Relaxed point defects in VFe3B4 (Pmm2)

Each is one defect in a periodic cell, named by the atoms that it adds and removes. Nearby atoms may have rearranged, and its site needn't be the most stable one. Unless it was free, the lattice is the bulk crystal's, which may come from another functional.

Cu in place of one V atom (B48CuFe36V11, net moment 75.1 μB), relaxed in r2SCAN:
96
Lattice="-5.9013 0 7.7015 -5.9013 0 -7.7015 5.9013 -8.8096 0" pbc="T T T"
Cu -5.901 0 -6.498
Fe -1.489 -7.331 -4.93
Fe -4.424 -4.406 -4.937
Fe -1.477 -4.404 -4.937
Fe -4.412 -1.478 -4.93
B -2.95 -5.875 -4.34
B 0 -5.872 -4.343
B -5.901 -2.937 -4.343
B -2.951 -2.935 -4.34
B -5.901 0 -4.313
B -2.948 -7.344 -3.332
B 0 -7.34 -3.342
B -5.901 -4.406 -3.331
B -2.951 -4.405 -3.334
B 0 -4.404 -3.331
B -5.901 -1.47 -3.342
B -2.953 -1.466 -3.332
Fe -4.425 -5.875 -2.715
Fe -1.476 -5.868 -2.715
Fe 1.476 -5.868 -2.715
Fe -7.378 -2.941 -2.715
Fe -4.425 -2.941 -2.715
Fe -1.477 -2.935 -2.715
Fe -7.376 0 -2.72
Fe -4.426 0 -2.72
Fe -5.901 -7.348 -1.132
Fe -2.949 -7.337 -1.148
Fe 0 -7.336 -1.145
Fe 2.949 -7.337 -1.148
Fe -5.901 -4.411 -1.142
Fe -2.951 -4.405 -1.145
Fe 0 -4.398 -1.142
Fe -8.85 -1.473 -1.148
Fe -5.901 -1.473 -1.145
Fe -2.953 -1.473 -1.148
Fe 0 -1.462 -1.132
B -7.374 -5.877 -0.525
B -4.428 -5.877 -0.525
B -1.475 -5.87 -0.533
B 1.475 -5.87 -0.533
B -7.376 -2.94 -0.533
B -4.427 -2.94 -0.533
B -1.473 -2.932 -0.525
B 1.473 -2.932 -0.525
B -10.336 0 -0.527
B -7.378 0 -0.54
B -4.424 0 -0.54
B -1.467 0 -0.527
B -4.417 -7.343 0.466
B -1.475 -7.341 0.47
B 1.475 -7.341 0.47
B 4.417 -7.343 0.466
B -7.376 -4.408 0.476
B -4.426 -4.408 0.476
B -1.475 -4.402 0.476
B 1.475 -4.402 0.476
B -10.318 -1.467 0.466
B -7.376 -1.469 0.47
B -4.427 -1.469 0.47
B -1.485 -1.467 0.466
V -5.901 -5.864 1.117
V -2.949 -5.874 1.111
V 0 -5.874 1.114
V 2.949 -5.874 1.111
V -8.851 -2.936 1.111
V -5.901 -2.935 1.114
V -2.952 -2.936 1.111
V 0 -2.945 1.117
V -8.853 0 1.109
V -5.901 0 1.114
V -2.95 0 1.109
Fe -4.412 -7.331 2.771
Fe -1.471 -7.34 2.763
Fe 1.471 -7.34 2.763
Fe -4.424 -4.404 2.764
Fe -1.477 -4.406 2.764
Fe -7.372 -1.47 2.763
Fe -4.43 -1.47 2.763
Fe -1.489 -1.478 2.771
B -2.951 -5.875 3.361
B 0 -5.874 3.368
B -5.901 -2.936 3.368
B -2.95 -2.935 3.361
B -8.848 0 3.357
B -5.901 0 3.369
B -2.955 0 3.357
B -2.953 -7.344 4.369
B 0 -7.345 4.381
B -2.951 -4.405 4.367
B -5.901 -1.464 4.381
B -2.948 -1.466 4.369
Fe -1.477 -5.875 4.986
Fe -4.425 -2.935 4.986
Fe -7.379 0 4.992
Fe -4.423 0 4.992
Fe -2.951 -4.405 6.556

Cu in place of one Fe atom (B48CuFe35V12, net moment 71.9 μB), relaxed in r2SCAN:
96
Lattice="-5.9013 0 7.7015 -5.9013 0 -7.7015 5.9013 -8.8096 0" pbc="T T T"
V -5.901 -0.002 -6.578
Fe -1.474 -7.341 -4.937
Fe -4.427 -4.408 -4.942
Fe -1.474 -4.4 -4.942
Fe -4.428 -1.473 -4.942
B -2.948 -5.874 -4.336
B 0 -5.873 -4.318
B -5.901 -2.935 -4.332
B -2.951 -2.937 -4.336
B -5.901 0 -4.318
B -2.948 -7.341 -3.319
B 0 -7.341 -3.34
B -5.901 -4.404 -3.331
B -2.948 -4.406 -3.329
B 0 -4.41 -3.321
B -5.901 -1.463 -3.321
B -2.954 -1.467 -3.329
Fe -4.431 -5.871 -2.718
Fe -1.499 -5.86 -2.721
Fe 1.499 -5.86 -2.721
Fe -7.378 -2.937 -2.718
Fe -4.425 -2.937 -2.718
Fe -1.476 -2.936 -2.718
Fe -7.4 -0.013 -2.721
Fe -4.402 -0.013 -2.721
Cu 0 -7.341 -1.186
Fe -5.901 -7.341 -1.14
Fe -2.979 -7.341 -1.137
Fe 2.979 -7.341 -1.137
Fe -5.901 -4.404 -1.138
Fe -2.961 -4.394 -1.138
Fe 0 -4.406 -1.137
Fe -8.862 -1.479 -1.138
Fe -5.901 -1.467 -1.137
Fe -2.941 -1.479 -1.138
Fe 0 -1.469 -1.138
B -7.371 -5.872 -0.53
B -4.432 -5.872 -0.53
B -1.503 -5.86 -0.539
B 1.503 -5.86 -0.539
B -7.375 -2.934 -0.53
B -4.428 -2.934 -0.53
B -1.473 -2.939 -0.53
B 1.473 -2.939 -0.53
B -10.333 -0.002 -0.53
B -7.405 -0.013 -0.539
B -4.398 -0.013 -0.539
B -1.47 -0.002 -0.53
B -4.432 -7.341 0.48
B -1.487 -7.341 0.473
B 1.487 -7.341 0.473
B 4.432 -7.341 0.48
B -7.374 -4.404 0.479
B -4.429 -4.404 0.479
B -1.48 -4.405 0.477
B 1.48 -4.405 0.477
B -10.33 -1.47 0.479
B -7.381 -1.468 0.477
B -4.422 -1.468 0.477
B -1.473 -1.47 0.479
V 0 -8.798 1.1
V -5.901 -5.871 1.123
V -2.956 -5.873 1.118
V 0 -5.884 1.1
V 2.956 -5.873 1.118
V -8.852 -2.937 1.12
V -5.901 -2.932 1.119
V -2.951 -2.937 1.12
V 0 -2.941 1.119
V -8.857 0 1.118
V -2.945 0 1.118
Fe -4.427 -7.341 2.764
Fe -1.482 -7.341 2.759
Fe 1.482 -7.341 2.759
Fe -4.428 -4.4 2.759
Fe -1.475 -4.408 2.759
Fe -7.376 -1.465 2.759
Fe -4.427 -1.465 2.759
Fe -1.474 -1.473 2.759
B 0 -8.807 3.358
B -2.953 -5.874 3.366
B 0 -5.876 3.358
B -5.901 -2.938 3.369
B -2.951 -2.937 3.366
B -8.854 0.001 3.366
B -2.948 0.001 3.366
B -2.953 -7.341 4.383
B 0 -7.341 4.364
B -2.954 -4.406 4.372
B -5.901 -1.469 4.371
B -2.948 -1.467 4.372
Fe -1.471 -5.871 4.983
Fe -4.425 -2.936 4.984
Fe -7.372 -0.002 4.983
Fe -4.431 -0.002 4.983
Fe -2.941 -4.394 6.564

Cu in place of one B atom (B47CuFe36V12, net moment 74.9 μB), relaxed in r2SCAN:
96
Lattice="-5.9013 0 7.7015 -5.9013 0 -7.7015 5.9013 -8.8096 0" pbc="T T T"
V 0 -8.807 -6.6
Fe -1.538 -7.341 -5.01
Fe -1.482 -4.388 -4.953
Fe -4.42 -1.485 -4.953
Fe -4.432 -4.401 -4.942
B 0 -5.795 -4.423
B -5.901 -0.078 -4.423
B -2.964 -5.871 -4.338
B -5.901 -2.942 -4.334
B -2.951 -2.937 -4.348
B -2.924 -7.341 -3.324
B -5.901 -4.405 -3.324
B -2.978 -4.384 -3.341
B 0 -4.408 -3.329
B -5.901 -1.465 -3.329
B -2.923 -1.489 -3.341
Cu 0 -7.341 -3.23
Fe -4.431 -5.872 -2.72
Fe -1.569 -5.748 -2.683
Fe 1.569 -5.748 -2.683
Fe -7.374 -2.94 -2.717
Fe -4.428 -2.94 -2.717
Fe -1.473 -2.933 -2.717
Fe -7.47 -0.125 -2.683
Fe -4.332 -0.125 -2.683
Fe -5.901 -7.341 -1.149
Fe -2.941 -7.341 -1.144
Fe 2.941 -7.341 -1.144
Fe -5.901 -4.402 -1.143
Fe -2.959 -4.392 -1.135
Fe 0 -4.411 -1.139
Fe -8.861 -1.481 -1.135
Fe -5.901 -1.462 -1.139
Fe -2.942 -1.481 -1.135
Fe 0 -1.471 -1.143
Fe 0 -7.341 -0.987
B -7.378 -5.87 -0.541
B -4.424 -5.87 -0.541
B -1.477 -5.874 -0.52
B 1.477 -5.874 -0.52
B -7.37 -2.933 -0.531
B -4.433 -2.933 -0.531
B -1.468 -2.94 -0.531
B 1.468 -2.94 -0.531
B -10.326 -0.003 -0.541
B -7.378 0.001 -0.52
B -4.425 0.001 -0.52
B -1.477 -0.003 -0.541
B -4.423 -7.341 0.458
B -1.487 -7.341 0.503
B 1.487 -7.341 0.503
B 4.423 -7.341 0.458
B -7.374 -4.403 0.471
B -4.429 -4.403 0.471
B -1.475 -4.403 0.48
B 1.475 -4.403 0.48
B -10.33 -1.47 0.471
B -7.376 -1.47 0.48
B -4.427 -1.47 0.48
B -1.473 -1.47 0.471
V -5.901 -5.876 1.101
V -2.953 -5.867 1.114
V 0 -5.863 1.136
V 2.953 -5.867 1.114
V -8.852 -2.937 1.112
V -5.901 -2.939 1.117
V -2.951 -2.937 1.112
V 0 -2.934 1.117
V -8.854 -0.006 1.114
V -5.901 -0.01 1.136
V -2.948 -0.006 1.114
Fe -4.363 -7.341 2.691
Fe -4.42 -4.388 2.749
Fe -1.482 -1.485 2.749
Fe -1.473 -7.341 2.769
Fe 1.473 -7.341 2.769
Fe -1.469 -4.401 2.759
Fe -7.37 -1.472 2.759
Fe -4.432 -1.472 2.759
B -2.938 -5.871 3.363
B 0 -5.871 3.371
B -5.901 -2.931 3.367
B -2.951 -2.937 3.354
B -8.839 -0.002 3.363
B -5.901 -0.002 3.371
B -2.964 -0.002 3.363
B -2.977 -7.341 4.377
B 0 -7.341 4.372
B -2.923 -4.384 4.36
B -5.901 -1.468 4.378
B -2.978 -1.489 4.36
Fe -1.47 -5.872 4.982
Fe -4.428 -2.933 4.984
Fe -7.371 -0.001 4.982
Fe -4.431 -0.001 4.982
Fe -2.942 -4.392 6.567
